Relaxed surfaces of MoSeS (P-3m1)

Miller indices refer to the conventional cell with roughly a = 3.2 Å, c = 12.9 Å. A slab's termination, or an adsorbate's site, needn't be the most stable one. Unless it was free, the lattice is the bulk crystal's, which may come from another functional.

A (0001) slab (2 Mo, 2 S and 2 Se atoms), relaxed in r2SCAN+rVV10:
6
Lattice="3.2397 0 0 -1.6198 2.8057 0 0 0 24.1164" pbc="T T F"
Se 0 1.87 7.294
Mo 1.62 0.935 8.984
S 0 1.87 10.506
S 1.62 0.935 13.61
Mo 0 1.87 15.133
Se 1.62 0.935 16.822

A (0001) slab (2 Mo, 2 S and 2 Se atoms), relaxed in r2SCAN+rVV10:
6
Lattice="3.2397 0 0 -1.6198 2.8057 0 0 0 24.2994" pbc="T T F"
S 1.62 0.935 7.305
Mo 0 1.87 8.827
Se 1.62 0.935 10.517
Se 0 1.87 13.782
Mo 1.62 0.935 15.473
S 0 1.87 16.995

A (0001) slab (4 Mo, 4 S and 4 Se atoms), relaxed in r2SCAN+rVV10 with the first 6 atoms held:
12
Lattice="3.2397 0 0 -1.6198 2.8057 0 0 0 37.1367" pbc="T T F"
Se 0 1.87 13.8
Mo 1.62 0.935 15.489
S 0 1.87 17.009
S 1.62 0.935 20.127
Mo 0 1.87 21.647
Se 1.62 0.935 23.337
S 1.62 0.935 7.305
Mo 0 1.87 8.827
Se 1.62 0.935 10.517
Se 0 1.87 26.619
Mo 1.62 0.935 28.31
S 0 1.87 29.832

A (0001) slab (4 Mo, 4 S and 4 Se atoms), relaxed in r2SCAN+rVV10 with the first 6 atoms held:
12
Lattice="3.2397 0 0 -1.6198 2.8057 0 0 0 36.9537" pbc="T T F"
S 1.62 0.935 13.617
Mo 0 1.87 15.137
Se 1.62 0.935 16.826
Se 0 1.87 20.127
Mo 1.62 0.935 21.817
S 0 1.87 23.337
Se 0 1.87 7.294
Mo 1.62 0.935 8.984
S 0 1.87 10.506
S 1.62 0.935 26.448
Mo 0 1.87 27.97
Se 1.62 0.935 29.659
